Computed properties of CsAgZnTe2 (I-4m2)

CsAgZnTe2 was built from CsAgCdTe2 (I-4m2; itself a constructed crystal) by replacing Cd by Zn.

How was it computed?
We optimised the atoms and lattice with plane-wave r2SCAN in our DFT code, keeping the symmetry. We then ran the hybrid HSE06 (VASP) on the result. For comparison we relaxed it with PBEsol (our DFT code) and the machine-learned potential PET-OMat-S+D3(BJ).

Computing times, on virtual CPUs of a shared AMD EPYC server
Method | k-points | One run
r2SCAN (our DFT code) | 6×6×6 | 53 s on 1 CPU
PBEsol (our DFT code) | 6×6×6 | 37 s on 1 CPU
MS2 (GPAW) | 6×6×6 | not given
mBEEF (VASP) | 6×6×6 | not given
HSE06 (VASP) | 3×3×3 | not given
HSEsol (VASP) | 3×3×3 | not given
PET-OMat-S+D3(BJ) | n/a | under 1 s on 1 CPU
One run is the wall time to compute the 5-atom cell from scratch, at fixed geometry with those k-points, plus any analysis of its bands, orbitals and charges, which differs between methods.

A machine-learned potential finds that this structure, once disturbed, distorts and gains at least 6 meV per atom. Spin-orbit coupling is left out of the properties listed below, though the crystal holds Te.

Where are the atoms?
Tetragonal, I-4m2 (No. 119), with a = 4.514 Å, c = 15.871 Å
Ag 2d (1/2, 0, 1/4)
Zn 2c (0, 1/2, 1/4)
Te 4e (0, 0, 0.3551)
Cs 2a (0, 0, 0)

What is known of its stability?
At 0 K, r2SCAN finds it unstable, with imaginary vibration at the zone centre (down to 30i cm⁻¹).

What does the calculation predict?
Property | r2SCAN | HSE06 | PBEsol | PET-OMat-S+D3(BJ)
Band gap (eV) | 1.06 | 1.54 | 0.70 | n/a
Formation energy (eV/atom) | −0.681 | n/a | −0.538 | −0.531
Volume per atom (Å³) | 32.34 | n/a | 30.45 | 30.91
Harmonic-mean electron mass (m_e) | 0.215 | n/a | 0.159 | n/a
Harmonic-mean hole mass (m_e) | 0.45 | n/a | 0.34 | n/a
Highest TO phonon at Γ (cm⁻¹) | 154 | n/a | 157 | 158

In r2SCAN the gap is direct; the valence edge is mainly Te p.